Relaxed surfaces of ScTi2N2 (Immm)

Miller indices refer to the conventional cell with roughly a = 3.1 Å, b = 4.2 Å, c = 9.6 Å. A slab's termination, or an adsorbate's site, needn't be the most stable one. Unless it was free, the lattice is the bulk crystal's, which may come from another functional.

A (103) slab (8 N, 4 Sc and 8 Ti atoms), relaxed in RPBE:
20
Lattice="4.1668 0 0 -2.0834 6.7715 0 0 0 21.987" pbc="T T F"
N 0 0.067 7.537
Ti 0 2.087 7.631
N 2.083 2.297 7.564
Sc 2.083 4.577 7.686
Ti 2.083 0.251 7.806
Ti 0 0.024 9.704
N 2.083 0.127 9.883
Sc 2.083 2.379 9.888
N 2.083 4.654 9.86
Ti 0 4.819 10.004
Ti 2.083 4.545 11.983
Sc 2.083 0.213 12.099
N 2.083 2.466 12.104
N 0 4.71 12.127
Ti 0 2.568 12.283
Ti 2.083 2.341 14.181
Sc 0 4.787 14.301
N 2.083 0.295 14.423
Ti 0 0.505 14.356
N 0 2.526 14.45

A (103) slab with H added as an adsorbate (1 H, 16 N, 8 Sc and 16 Ti atoms), relaxed in RPBE with the first 20 atoms held:
41
Lattice="2.0834 6.7715 0 -8.3336 0 0 0 0 21.987" pbc="T T F"
N -4.167 0.067 6.287
N 0 0.067 6.287
N -6.25 2.297 6.314
N -2.083 2.297 6.314
Ti -4.167 2.087 6.381
Ti 0 2.087 6.381
Sc -6.25 4.577 6.436
Sc -2.083 4.577 6.436
Ti -6.25 0.251 6.556
Ti -2.083 0.251 6.556
Ti -4.167 0.024 8.454
Ti 0 0.024 8.454
N -6.25 0.127 8.633
N -2.083 0.127 8.633
Sc -6.25 2.379 8.638
Sc -2.083 2.379 8.638
N -6.25 4.654 8.61
N -2.083 4.654 8.61
Ti -4.167 4.819 8.754
Ti 0 4.819 8.754
Ti -6.25 4.554 10.735
Ti -2.084 4.554 10.715
Sc -6.239 0.217 10.854
Sc -2.095 0.216 10.853
N -6.251 2.471 10.852
N -2.083 2.47 10.853
N -4.165 4.715 10.878
N -0.001 4.715 10.876
Ti -4.169 2.573 11.025
Ti 0.001 2.571 11.022
Ti -6.26 2.358 12.931
Ti -2.075 2.355 12.926
H -2.082 4.446 12.926
Sc -4.204 4.788 13.047
Sc 0.038 4.792 13.044
Ti -4.165 0.547 13.121
Ti -0.003 0.508 13.112
N -6.241 0.302 13.186
N -2.09 0.296 13.186
N -4.168 2.538 13.202
N 0.001 2.528 13.195

A (103) slab with H added as an adsorbate (1 H, 16 N, 8 Sc and 16 Ti atoms), relaxed in RPBE with the first 20 atoms held:
41
Lattice="2.0834 6.7715 0 -8.3336 0 0 0 0 21.987" pbc="T T F"
N -4.167 0.067 6.287
N 0 0.067 6.287
N -6.25 2.297 6.314
N -2.083 2.297 6.314
Ti -4.167 2.087 6.381
Ti 0 2.087 6.381
Sc -6.25 4.577 6.436
Sc -2.083 4.577 6.436
Ti -6.25 0.251 6.556
Ti -2.083 0.251 6.556
Ti -4.167 0.024 8.454
Ti 0 0.024 8.454
N -6.25 0.127 8.633
N -2.083 0.127 8.633
Sc -6.25 2.379 8.638
Sc -2.083 2.379 8.638
N -6.25 4.654 8.61
N -2.083 4.654 8.61
Ti -4.167 4.819 8.754
Ti 0 4.819 8.754
Ti -6.25 4.541 10.71
Ti -2.083 4.559 10.749
Sc -6.285 0.208 10.848
N -6.253 2.456 10.849
Sc -2.049 0.221 10.857
N -2.08 2.483 10.873
N -4.171 4.71 10.883
N 0.005 4.718 10.887
Ti -4.165 2.581 11.042
Ti 0 2.599 11.049
Ti -6.252 2.32 12.913
Ti -2.081 2.364 12.947
N -6.241 0.307 13.149
Ti -4.162 0.495 13.094
Sc -4.29 4.824 13.084
Sc 0.125 4.834 13.092
N -2.092 0.334 13.169
Ti -0.004 0.48 13.177
N -4.182 2.528 13.204
N 0.016 2.541 13.204
H -6.252 5.422 14.027

A (103) slab with OH added as an adsorbate (1 H, 16 N, 1 O, 8 Sc and 16 Ti atoms), relaxed in RPBE with the first 20 atoms held:
42
Lattice="2.0834 6.7715 0 -8.3336 0 0 0 0 21.987" pbc="T T F"
N -4.167 0.067 6.287
N 0 0.067 6.287
N -6.25 2.297 6.314
N -2.083 2.297 6.314
Ti -4.167 2.087 6.381
Ti 0 2.087 6.381
Sc -6.25 4.577 6.436
Sc -2.083 4.577 6.436
Ti -6.25 0.251 6.556
Ti -2.083 0.251 6.556
Ti -4.167 0.024 8.454
Ti 0 0.024 8.454
N -6.25 0.127 8.633
N -2.083 0.127 8.633
Sc -6.25 2.379 8.638
Sc -2.083 2.379 8.638
N -6.25 4.654 8.61
N -2.083 4.654 8.61
Ti -4.167 4.819 8.754
Ti 0 4.819 8.754
Ti -2.084 4.535 10.708
Ti -6.249 4.554 10.746
Sc -2.13 0.205 10.847
N -2.086 2.453 10.849
Sc -6.204 0.219 10.858
N -6.247 2.478 10.871
N -4.165 4.716 10.888
N -0.002 4.707 10.884
Ti 0.003 2.579 11.043
Ti -4.169 2.601 11.054
Ti -2.085 2.317 12.916
Ti -6.248 2.365 12.945
N -2.069 0.31 13.136
Ti 0.007 0.492 13.089
Sc -4.018 4.826 13.111
Sc -0.148 4.816 13.104
N -6.263 0.335 13.161
Ti -4.172 0.486 13.188
N -4.152 2.531 13.215
N -0.014 2.524 13.205
O -2.082 5.237 14.293
H -2.082 5.324 15.265

A (103) slab with H added as an adsorbate (1 H, 16 N, 8 Sc and 16 Ti atoms), relaxed in r2SCAN with the first 20 atoms held:
41
Lattice="2.0632 6.6956 0 -8.2527 0 0 0 0 21.8958" pbc="T T F"
N -4.126 0.058 6.285
N 0 0.058 6.285
N -6.189 2.261 6.317
N -2.063 2.261 6.317
Ti -4.126 2.061 6.376
Ti 0 2.061 6.376
Sc -6.189 4.514 6.419
Sc -2.063 4.514 6.419
Ti -6.189 0.234 6.541
Ti -2.063 0.234 6.541
Ti -4.126 0.025 8.427
Ti 0 0.025 8.427
N -6.189 0.113 8.597
N -2.063 0.113 8.597
Sc -6.189 2.347 8.605
Sc -2.063 2.347 8.605
N -6.189 4.598 8.578
N -2.063 4.598 8.578
Ti -4.126 4.753 8.714
Ti 0 4.753 8.714
Ti -6.19 4.502 10.662
Ti -2.063 4.501 10.68
Sc -6.202 0.205 10.794
Sc -2.051 0.205 10.795
N -6.189 2.439 10.797
N -2.063 2.44 10.797
N -4.128 4.653 10.816
N 0.001 4.652 10.818
Ti -4.124 2.528 10.957
Ti -0.003 2.53 10.96
Ti -6.181 2.328 12.849
H -6.189 4.405 12.823
Ti -2.073 2.33 12.855
Ti -4.129 0.491 13.028
Ti 0.003 0.527 13.039
Sc -4.092 4.734 12.971
Sc -0.035 4.73 12.975
N -6.196 0.289 13.091
N -2.055 0.293 13.091
N -4.125 2.494 13.106
N -0.001 2.502 13.111

A (103) slab with S added as an adsorbate (16 N, 1 S, 8 Sc and 16 Ti atoms), relaxed in r2SCAN with the first 20 atoms held:
41
Lattice="2.0632 6.6956 0 -8.2527 0 0 0 0 21.8958" pbc="T T F"
N -4.126 0.058 6.285
N 0 0.058 6.285
N -6.189 2.261 6.317
N -2.063 2.261 6.317
Ti -4.126 2.061 6.376
Ti 0 2.061 6.376
Sc -6.189 4.514 6.419
Sc -2.063 4.514 6.419
Ti -6.189 0.234 6.541
Ti -2.063 0.234 6.541
Ti -4.126 0.025 8.427
Ti 0 0.025 8.427
N -6.189 0.113 8.597
N -2.063 0.113 8.597
Sc -6.189 2.347 8.605
Sc -2.063 2.347 8.605
N -6.189 4.598 8.578
N -2.063 4.598 8.578
Ti -4.126 4.753 8.714
Ti 0 4.753 8.714
Ti -2.062 4.505 10.634
Ti -6.191 4.493 10.674
Sc -6.159 0.188 10.789
Sc -2.094 0.207 10.803
N -6.185 2.424 10.801
N -2.068 2.457 10.839
N -4.123 4.638 10.832
N -0.003 4.649 10.826
Ti -0.008 2.542 10.966
Ti -4.119 2.551 10.977
Ti -6.179 2.291 12.84
Ti -2.073 2.357 12.92
N -6.221 0.292 13.035
Ti -0.01 0.495 12.997
Sc -4.228 4.736 13.032
Sc 0.1 4.739 13.026
N -2.036 0.326 13.066
Ti -4.121 0.406 13.124
N -4.159 2.433 13.086
N 0.036 2.478 13.068
S -2.065 4.718 14.224

A (103) slab (16 N, 8 Sc and 16 Ti atoms), relaxed in HSE06+D4 with the first 20 atoms held:
40
Lattice="2.0632 6.6956 0 -8.2527 0 0 0 0 21.8958" pbc="T T F"
N -4.126 0.058 6.285
N 0 0.058 6.285
N -6.189 2.261 6.317
N -2.063 2.261 6.317
Ti -4.126 2.061 6.376
Ti 0 2.061 6.376
Sc -6.189 4.514 6.419
Sc -2.063 4.514 6.419
Ti -6.189 0.234 6.541
Ti -2.063 0.234 6.541
Ti -4.126 0.025 8.427
Ti 0 0.025 8.427
N -6.189 0.113 8.597
N -2.063 0.113 8.597
Sc -6.189 2.347 8.605
Sc -2.063 2.347 8.605
N -6.189 4.598 8.578
N -2.063 4.598 8.578
Ti -4.126 4.753 8.714
Ti 0 4.753 8.714
Ti -6.19 4.491 10.647
Ti -2.064 4.491 10.647
Sc -6.19 0.211 10.75
Sc -2.064 0.211 10.75
N -6.19 2.449 10.761
N -2.063 2.449 10.761
N -4.126 4.656 10.789
N 0 4.656 10.789
Ti -4.127 2.527 10.931
Ti -0.001 2.527 10.931
Ti -6.189 2.32 12.796
Ti -2.062 2.32 12.796
Ti -4.125 0.525 12.949
Ti 0.001 0.525 12.949
Sc -4.126 4.737 12.912
Sc 0.001 4.737 12.912
N -6.191 0.31 13.013
N -2.065 0.31 13.013
N -4.127 2.504 13.054
N 0 2.504 13.054

A (103) slab with H added as an adsorbate (1 H, 16 N, 8 Sc and 16 Ti atoms), relaxed in HSE06+D4 with the first 20 atoms held:
41
Lattice="2.0632 6.6956 0 -8.2527 0 0 0 0 21.8958" pbc="T T F"
N -4.126 0.058 6.285
N 0 0.058 6.285
N -6.189 2.261 6.317
N -2.063 2.261 6.317
Ti -4.126 2.061 6.376
Ti 0 2.061 6.376
Sc -6.189 4.514 6.419
Sc -2.063 4.514 6.419
Ti -6.189 0.234 6.541
Ti -2.063 0.234 6.541
Ti -4.126 0.025 8.427
Ti 0 0.025 8.427
N -6.189 0.113 8.597
N -2.063 0.113 8.597
Sc -6.189 2.347 8.605
Sc -2.063 2.347 8.605
N -6.189 4.598 8.578
N -2.063 4.598 8.578
Ti -4.126 4.753 8.714
Ti 0 4.753 8.714
Ti -6.191 4.481 10.631
Ti -2.064 4.501 10.662
Sc -6.227 0.201 10.751
Sc -2.026 0.214 10.76
N -6.193 2.431 10.758
N -2.06 2.46 10.779
N -4.129 4.651 10.794
N 0.003 4.661 10.798
Ti -4.122 2.535 10.938
Ti -0.004 2.563 10.94
Ti -6.195 2.3 12.774
Ti -2.057 2.339 12.811
Ti -4.122 0.51 12.948
Sc -4.26 4.766 12.947
N -6.18 0.313 12.988
N -2.075 0.342 13.008
Ti 0 0.485 13.021
Sc 0.135 4.78 12.952
N -4.142 2.498 13.06
N 0.017 2.511 13.055
H -6.193 5.422 13.905

A (103) slab with H added as an adsorbate (1 H, 16 N, 8 Sc and 16 Ti atoms), relaxed in HSE06+D4 with the first 20 atoms held:
41
Lattice="2.0632 6.6956 0 -8.2527 0 0 0 0 21.8958" pbc="T T F"
N -4.126 0.058 6.285
N 0 0.058 6.285
N -6.189 2.261 6.317
N -2.063 2.261 6.317
Ti -4.126 2.061 6.376
Ti 0 2.061 6.376
Sc -6.189 4.514 6.419
Sc -2.063 4.514 6.419
Ti -6.189 0.234 6.541
Ti -2.063 0.234 6.541
Ti -4.126 0.025 8.427
Ti 0 0.025 8.427
N -6.189 0.113 8.597
N -2.063 0.113 8.597
Sc -6.189 2.347 8.605
Sc -2.063 2.347 8.605
N -6.189 4.598 8.578
N -2.063 4.598 8.578
Ti -4.126 4.753 8.714
Ti 0 4.753 8.714
Ti -6.191 4.502 10.625
Ti -2.064 4.501 10.641
Sc -6.206 0.207 10.755
Sc -2.049 0.209 10.756
N -6.19 2.447 10.761
N -2.063 2.451 10.761
N -4.127 4.656 10.787
N 0 4.658 10.788
Ti -4.126 2.53 10.919
Ti -0.001 2.535 10.924
Ti -6.18 2.331 12.79
Ti -2.072 2.333 12.795
H -6.187 4.395 12.768
Sc -4.097 4.735 12.911
Sc -0.027 4.734 12.913
N -6.198 0.305 13.026
N -2.057 0.315 13.024
Ti -4.13 0.52 12.958
Ti 0.005 0.555 12.973
N -4.124 2.501 13.049
N -0.004 2.511 13.051

A (103) slab with S added as an adsorbate (16 N, 1 S, 8 Sc and 16 Ti atoms), relaxed in HSE06+D4 with the first 20 atoms held:
41
Lattice="2.0632 6.6956 0 -8.2527 0 0 0 0 21.8958" pbc="T T F"
N -4.126 0.058 6.285
N 0 0.058 6.285
N -6.189 2.261 6.317
N -2.063 2.261 6.317
Ti -4.126 2.061 6.376
Ti 0 2.061 6.376
Sc -6.189 4.514 6.419
Sc -2.063 4.514 6.419
Ti -6.189 0.234 6.541
Ti -2.063 0.234 6.541
Ti -4.126 0.025 8.427
Ti 0 0.025 8.427
N -6.189 0.113 8.597
N -2.063 0.113 8.597
Sc -6.189 2.347 8.605
Sc -2.063 2.347 8.605
N -6.189 4.598 8.578
N -2.063 4.598 8.578
Ti -4.126 4.753 8.714
Ti 0 4.753 8.714
Ti -6.192 4.489 10.644
Ti -2.062 4.501 10.599
Sc -6.156 0.194 10.754
Sc -2.1 0.215 10.767
N -6.186 2.432 10.768
N -2.068 2.466 10.791
N -4.126 4.646 10.796
N 0 4.651 10.791
Ti -0.015 2.548 10.934
Ti -4.111 2.559 10.941
Ti -6.174 2.299 12.782
Ti -0.014 0.527 12.931
Ti -2.077 2.368 12.853
N -6.221 0.315 12.965
N -2.036 0.342 12.998
Ti -4.114 0.433 13.037
N -4.16 2.443 13.039
N 0.038 2.487 13.02
Sc -4.214 4.742 12.967
Sc 0.087 4.743 12.965
S -2.064 4.738 14.168

A (103) slab with CO added as an adsorbate (1 C, 16 N, 1 O, 8 Sc and 16 Ti atoms), relaxed in r2SCAN with the first 20 atoms held:
42
Lattice="2.0632 6.6956 0 -8.2527 0 0 0 0 21.8958" pbc="T T F"
N -4.126 0.058 6.285
N 0 0.058 6.285
N -6.189 2.261 6.317
N -2.063 2.261 6.317
Ti -4.126 2.061 6.376
Ti 0 2.061 6.376
Sc -6.189 4.514 6.419
Sc -2.063 4.514 6.419
Ti -6.189 0.234 6.541
Ti -2.063 0.234 6.541
Ti -4.126 0.025 8.427
Ti 0 0.025 8.427
N -6.189 0.113 8.597
N -2.063 0.113 8.597
Sc -6.189 2.347 8.605
Sc -2.063 2.347 8.605
N -6.189 4.598 8.578
N -2.063 4.598 8.578
Ti -4.126 4.753 8.714
Ti 0 4.753 8.714
Ti -2.072 4.478 10.646
Sc -6.153 0.215 10.783
Sc -2.118 0.185 10.771
N -2.062 2.412 10.8
N -6.188 2.476 10.822
Ti -6.173 4.561 10.817
N -0.015 4.642 10.825
N -4.102 4.655 10.825
Ti -4.109 2.542 10.942
Ti -0.017 2.531 10.922
Ti -2.03 2.251 12.836
Ti -6.231 2.413 12.832
N -6.121 0.338 13.033
Ti -4.158 0.54 13.034
N -0.026 2.4 13.032
C -6.232 4.661 12.989
Sc -0.118 4.711 12.984
N -2.113 0.273 13.055
Ti 0.034 0.287 13.081
N -4.097 2.495 13.085
Sc -4.09 4.746 13.062
O -5.861 5.327 14.185

A (103) slab with CO added as an adsorbate (1 C, 16 N, 1 O, 8 Sc and 16 Ti atoms), relaxed in r2SCAN with the first 20 atoms held:
42
Lattice="2.0632 6.6956 0 -8.2527 0 0 0 0 21.8958" pbc="T T F"
N -4.126 0.058 6.285
N 0 0.058 6.285
N -6.189 2.261 6.317
N -2.063 2.261 6.317
Ti -4.126 2.061 6.376
Ti 0 2.061 6.376
Sc -6.189 4.514 6.419
Sc -2.063 4.514 6.419
Ti -6.189 0.234 6.541
Ti -2.063 0.234 6.541
Ti -4.126 0.025 8.427
Ti 0 0.025 8.427
N -6.189 0.113 8.597
N -2.063 0.113 8.597
Sc -6.189 2.347 8.605
Sc -2.063 2.347 8.605
N -6.189 4.598 8.578
N -2.063 4.598 8.578
Ti -4.126 4.753 8.714
Ti 0 4.753 8.714
Ti -2.068 4.472 10.657
Sc -6.133 0.22 10.791
Sc -2.11 0.191 10.769
N -2.065 2.411 10.79
N -6.197 2.463 10.843
Ti -6.179 4.523 10.817
N -0.017 4.632 10.812
N -4.102 4.661 10.826
Ti -0.003 2.527 10.94
Ti -4.129 2.543 10.957
Ti -2.014 2.253 12.822
Ti 0.007 0.274 12.919
Ti -6.225 2.466 12.932
N -2.119 0.276 13.035
Ti -4.167 0.519 13.046
N -4.038 2.431 13.042
N -0.022 2.439 13.043
Sc -0.126 4.748 12.988
N -6.165 0.325 13.076
Sc -4.088 4.704 13.069
C -6.23 4.816 13.072
O -5.841 4.01 14.174

A (103) slab with CO added as an adsorbate (1 C, 16 N, 1 O, 8 Sc and 16 Ti atoms), relaxed in HSE06+D4 with the first 20 atoms held:
42
Lattice="2.0632 6.6956 0 -8.2527 0 0 0 0 21.8958" pbc="T T F"
N -4.126 0.058 6.285
N 0 0.058 6.285
N -6.189 2.261 6.317
N -2.063 2.261 6.317
Ti -4.126 2.061 6.376
Ti 0 2.061 6.376
Sc -6.189 4.514 6.419
Sc -2.063 4.514 6.419
Ti -6.189 0.234 6.541
Ti -2.063 0.234 6.541
Ti -4.126 0.025 8.427
Ti 0 0.025 8.427
N -6.189 0.113 8.597
N -2.063 0.113 8.597
Sc -6.189 2.347 8.605
Sc -2.063 2.347 8.605
N -6.189 4.598 8.578
N -2.063 4.598 8.578
Ti -4.126 4.753 8.714
Ti 0 4.753 8.714
Ti -2.075 4.473 10.617
Sc -6.154 0.22 10.744
Sc -2.117 0.19 10.735
N -2.064 2.421 10.765
N -6.186 2.485 10.784
Ti -6.175 4.555 10.776
N -4.101 4.661 10.797
N -0.016 4.656 10.792
Ti -4.107 2.544 10.901
Ti -0.016 2.548 10.881
Ti -2.02 2.261 12.773
Ti -6.239 2.422 12.769
C -6.232 4.683 12.919
Sc -0.108 4.712 12.913
N -2.115 0.295 12.987
Ti 0.042 0.306 13.006
N -6.12 0.361 12.963
Ti -4.158 0.575 12.969
N -0.024 2.401 12.98
N -4.096 2.505 13.027
Sc -4.102 4.752 12.992
O -5.853 5.356 14.104

A (103) slab with S added as an adsorbate (16 N, 1 S, 8 Sc and 16 Ti atoms), relaxed in RPBE with the first 20 atoms held:
41
Lattice="2.0834 6.7715 0 -8.3336 0 0 0 0 21.987" pbc="T T F"
N -4.167 0.067 6.287
N 0 0.067 6.287
N -6.25 2.298 6.314
N -2.083 2.298 6.314
Ti -4.167 2.087 6.381
Ti 0 2.087 6.381
Sc -6.25 4.577 6.436
Sc -2.083 4.577 6.436
Ti -6.25 0.251 6.556
Ti -2.083 0.251 6.556
Ti -4.167 0.024 8.454
Ti 0 0.024 8.454
N -6.25 0.127 8.633
N -2.083 0.127 8.633
Sc -6.25 2.38 8.638
Sc -2.083 2.38 8.638
N -6.25 4.654 8.61
N -2.083 4.654 8.61
Ti -4.167 4.819 8.754
Ti 0 4.819 8.754
Ti -6.252 4.545 10.731
Ti -2.082 4.554 10.686
Sc -6.22 0.198 10.849
Sc -2.116 0.218 10.865
N -6.245 2.457 10.856
N -2.089 2.485 10.89
N -4.165 4.703 10.888
N -0.002 4.712 10.883
Ti -4.159 2.594 11.045
Ti -0.009 2.589 11.032
Ti -6.238 2.32 12.913
Ti -2.093 2.39 12.998
N -6.285 0.302 13.123
Ti -0.01 0.515 13.078
Sc -4.237 4.796 13.118
Sc 0.069 4.799 13.11
N -2.055 0.341 13.154
Ti -4.163 0.42 13.208
N -4.199 2.471 13.179
N 0.036 2.515 13.16
S -2.084 4.8 14.397

A (103) slab with CO added as an adsorbate (1 C, 16 N, 1 O, 8 Sc and 16 Ti atoms), relaxed in RPBE with the first 20 atoms held:
42
Lattice="2.0834 6.7715 0 -8.3336 0 0 0 0 21.987" pbc="T T F"
N -4.167 0.067 6.287
N 0 0.067 6.287
N -6.25 2.298 6.314
N -2.083 2.298 6.314
Ti -4.167 2.087 6.381
Ti 0 2.087 6.381
Sc -6.25 4.577 6.436
Sc -2.083 4.577 6.436
Ti -6.25 0.251 6.556
Ti -2.083 0.251 6.556
Ti -4.167 0.024 8.454
Ti 0 0.024 8.454
N -6.25 0.127 8.633
N -2.083 0.127 8.633
Sc -6.25 2.38 8.638
Sc -2.083 2.38 8.638
N -6.25 4.654 8.61
N -2.083 4.654 8.61
Ti -4.167 4.819 8.754
Ti 0 4.819 8.754
Ti -2.093 4.528 10.702
Sc -6.216 0.223 10.845
Sc -2.137 0.191 10.828
N -2.08 2.439 10.852
N -6.248 2.502 10.873
Ti -6.232 4.607 10.879
N -4.142 4.711 10.885
N -0.017 4.702 10.881
Ti -4.151 2.579 11.006
Ti -0.012 2.571 10.986
Ti -2.045 2.266 12.907
Ti -6.295 2.451 12.91
N -6.176 0.348 13.121
N -2.135 0.273 13.143
Ti -4.203 0.555 13.117
N -0.031 2.421 13.112
C -6.301 4.697 13.12
Sc -4.129 4.792 13.138
Sc -0.125 4.76 13.052
Ti 0.039 0.281 13.157
N -4.131 2.52 13.173
O -5.883 5.398 14.297

A (031) slab (16 N, 8 Sc and 16 Ti atoms), relaxed in r2SCAN:
40
Lattice="3.1107 0 0 1.5554 14.553 0 0 0 25.2769" pbc="T T F"
Ti 1.555 7.81 7.541
N 3.111 6.568 7.589
Sc 1.555 4.976 8.044
N 3.111 3.328 8.069
Ti 1.555 2.08 8.411
N 1.555 11.802 8.912
Ti 3.111 13.098 8.897
Sc 3.111 10.172 9.151
N 1.555 8.513 9.4
Ti 3.111 7.139 9.685
Ti 3.111 3.543 10.209
N 1.555 2.171 10.387
Sc 3.111 0.586 10.677
N 3.111 13.516 10.822
Ti 1.555 12.14 11.032
Ti 1.555 8.603 11.514
N 3.111 7.255 11.736
Sc 1.555 5.643 11.925
N 3.111 4.065 12.193
Ti 1.555 2.696 12.393
Ti 3.111 13.612 12.884
N 1.555 12.243 13.083
Sc 3.111 10.665 13.352
N 1.555 9.052 13.541
Ti 3.111 7.705 13.763
Ti 3.111 4.168 14.245
N 1.555 2.792 14.455
Sc 3.111 1.169 14.6
N 3.111 14.137 14.889
Ti 1.555 12.765 15.067
Ti 1.555 9.169 15.592
N 3.111 7.795 15.876
Sc 1.555 6.136 16.126
Ti 1.555 3.21 16.38
N 3.111 4.506 16.365
Ti 3.111 14.228 16.866
Sc 3.111 11.332 17.233
N 1.555 12.98 17.208
Ti 3.111 8.498 17.736
N 1.555 9.74 17.688

A (010) slab (12 N, 6 Sc and 12 Ti atoms), relaxed in r2SCAN:
30
Lattice="3.1107 0 0 0 9.604 0 0 0 25.2158" pbc="T T F"
N 1.555 1.663 7.38
N 1.555 7.942 7.38
Ti 0 2.942 7.529
Ti 0 6.662 7.529
Sc 0 0 7.585
Ti 1.555 1.794 9.533
N 0 3.18 9.499
Sc 1.555 4.802 9.549
N 0 6.424 9.499
Ti 1.555 7.81 9.533
Sc 0 0 11.564
N 1.555 1.611 11.588
Ti 0 2.984 11.573
Ti 0 6.62 11.573
N 1.555 7.993 11.588
Ti 1.555 1.818 13.643
N 0 3.191 13.628
N 0 6.413 13.628
Ti 1.555 7.786 13.643
Sc 1.555 4.802 13.652
Sc 0 0 15.667
N 1.555 1.622 15.717
Ti 0 3.008 15.683
Ti 0 6.596 15.683
N 1.555 7.982 15.717
Sc 1.555 4.802 17.63
Ti 1.555 1.86 17.687
Ti 1.555 7.744 17.687
N 0 3.14 17.836
N 0 6.465 17.836

A (035) slab (20 N, 10 Sc and 20 Ti atoms), relaxed in r2SCAN with the first 21 atoms held:
50
Lattice="3.1107 0 0 1.5554 17.7186 0 0 0 27.321" pbc="T T F"
Sc 3.111 17.418 11.424
N 3.111 13.622 11.604
Ti 3.111 9.633 11.923
Ti 3.111 2.379 12.043
N 1.555 16.108 12.362
Sc 1.555 12.312 12.542
N 1.555 8.517 12.723
Ti 1.555 4.528 13.041
Ti 3.111 14.992 13.161
N 3.111 11.003 13.48
Sc 3.111 7.207 13.66
N 3.111 3.412 13.841
Ti 1.555 17.141 14.16
Ti 1.555 9.886 14.279
N 1.555 5.897 14.598
Sc 1.555 2.102 14.779
N 3.111 16.025 14.959
Ti 3.111 12.036 15.278
Ti 3.111 4.781 15.398
N 3.111 0.792 15.717
Sc 1.555 14.715 15.897
Ti 1.555 12.377 7.532
N 3.111 11.252 8.173
Sc 3.111 14.899 8.169
Ti 3.111 7.234 8.671
N 1.555 13.696 9.028
Sc 1.555 9.94 9.135
N 1.555 6.135 9.307
Ti 1.555 2.098 9.78
Ti 3.111 12.552 9.849
N 3.111 8.595 10.101
Sc 3.111 4.828 10.263
N 3.111 1.037 10.427
Ti 1.555 14.723 10.817
Ti 1.555 7.484 10.958
N 1.555 3.486 11.208
N 1.555 10.934 16.109
Ti 1.555 6.943 16.36
Ti 3.111 17.466 16.54
N 3.111 13.417 16.9
Sc 3.111 9.611 17.057
N 3.111 5.842 17.215
Ti 3.111 1.92 17.436
Ti 1.555 12.328 17.536
N 1.555 8.301 18.007
N 1.555 0.869 18.207
Sc 1.555 4.546 18.213
Ti 3.111 7.206 18.651
N 3.111 3.189 19.214
Ti 1.555 2.097 19.646

A (013) slab (24 N, 12 Sc and 24 Ti atoms), relaxed in r2SCAN:
60
Lattice="6.2214 0 0 1.5554 7.8338 0 0 0 30.0762" pbc="T T F"
Sc 1.554 7.738 7.661
Ti 3.015 5.151 7.775
Ti 6.319 5.151 7.781
N 4.663 4.308 8.531
N 1.559 4.189 8.656
N 3.098 6.821 8.78
N 6.235 6.817 8.784
Ti 4.665 6.03 9.818
Sc 6.22 3.191 9.881
Sc 3.116 3.261 9.919
Ti 1.557 5.913 9.975
Ti 1.514 0.467 10.197
Ti 4.708 0.465 10.196
N 1.554 2.273 11.216
N 4.669 2.281 11.216
N 4.665 7.512 11.246
N 1.557 7.492 11.306
Ti 3.108 1.451 12.31
Ti 6.224 1.456 12.334
Sc 3.115 6.546 12.564
Sc 6.217 6.547 12.564
Ti 1.553 3.792 12.651
Ti 4.669 3.786 12.656
N 3.113 2.94 13.744
N 6.22 2.945 13.752
N 1.555 5.531 13.787
N 4.667 5.529 13.781
Ti 3.11 4.688 14.861
Ti 6.223 4.69 14.859
Sc 1.557 1.948 15.036
Sc 4.664 1.945 15.041
Ti 1.554 7.038 15.217
Ti 4.667 7.039 15.215
N 6.223 0.948 16.324
N 3.109 0.954 16.333
N 3.11 6.198 16.295
N 6.222 6.196 16.289
Ti 1.552 0.107 17.42
Ti 4.668 0.102 17.425
Sc 1.56 5.18 17.512
Sc 4.662 5.181 17.512
Ti 6.219 2.438 17.742
Ti 3.113 2.443 17.767
N 3.111 4.215 18.83
N 6.22 4.236 18.77
N 1.553 1.613 18.86
N 4.667 1.621 18.861
Ti 1.513 3.429 19.88
Ti 4.707 3.426 19.879
Ti 6.22 5.815 20.101
Sc 3.105 0.632 20.157
Sc 6.223 0.702 20.195
Ti 3.112 5.697 20.258
N 1.542 4.91 21.292
N 4.679 4.906 21.297
N 6.218 7.538 21.42
N 3.114 7.419 21.545
Ti 1.458 6.576 22.295
Ti 4.762 6.577 22.301
Sc 6.223 3.989 22.415

A (012) slab (14 N, 7 Sc and 14 Ti atoms), relaxed in r2SCAN with the first 14 atoms held:
35
Lattice="3.1107 0 0 0 12.6627 0 0 0 26.6136" pbc="T T F"
Ti 0 3.115 11.34
N 1.555 9.29 11.474
N 0 11.833 12.01
Ti 1.555 5.344 12.144
Sc 0 8.068 12.524
Ti 1.555 10.791 12.904
N 0 4.303 13.039
N 1.555 6.846 13.574
Ti 0 0.358 13.709
Sc 1.555 3.081 14.089
Ti 0 5.805 14.469
N 1.555 11.979 14.604
N 0 1.859 15.139
Ti 1.555 8.034 15.274
Ti 0 7.696 7.524
Sc 1.555 10.268 7.948
N 1.555 6.63 8.26
N 0 9.137 8.901
Ti 1.555 2.662 9.095
Sc 0 5.405 9.328
N 0 1.642 9.827
Ti 1.555 8.069 9.819
N 1.555 4.149 10.409
Ti 0 10.313 10.594
Sc 1.555 0.365 10.878
Sc 0 10.728 15.65
Ti 1.555 0.889 16.043
N 0 7.009 16.204
Ti 0 3.127 16.756
N 1.555 9.555 16.769
Sc 1.555 5.817 17.307
Ti 0 8.52 17.505
N 1.555 2.15 17.612
N 0 4.545 18.417
Ti 1.555 3.494 18.943

A (013) slab (12 N, 6 Sc and 12 Ti atoms), relaxed in r2SCAN with the first 13 atoms held:
30
Lattice="3.1107 0 0 1.5554 7.8338 0 0 0 29.9045" pbc="T T F"
Ti 3.111 1.431 12.337
Sc 3.111 6.52 12.509
Ti 1.555 3.776 12.68
N 3.111 2.934 13.765
N 1.555 5.533 13.782
Ti 3.111 4.691 14.866
Sc 1.555 1.947 15.038
Ti 1.555 7.036 15.21
N 3.111 0.959 16.311
N 3.111 6.195 16.295
Ti 1.555 0.118 17.396
Sc 1.555 5.207 17.567
Ti 3.111 2.462 17.739
Sc 1.555 7.775 7.616
Ti 3.111 5.163 7.689
N 1.555 4.273 8.611
N 3.111 6.83 8.766
Sc 3.111 3.185 9.86
Ti 1.555 5.967 9.873
Ti 1.555 0.48 10.187
N 1.555 2.275 11.21
N 1.555 7.494 11.281
N 1.555 1.631 18.838
N 3.111 4.211 18.83
Ti 1.555 3.45 19.93
Sc 3.111 0.656 20.131
Ti 3.111 5.776 20.171
N 1.555 4.996 21.21
N 3.111 7.514 21.5
Ti 1.555 6.592 22.231
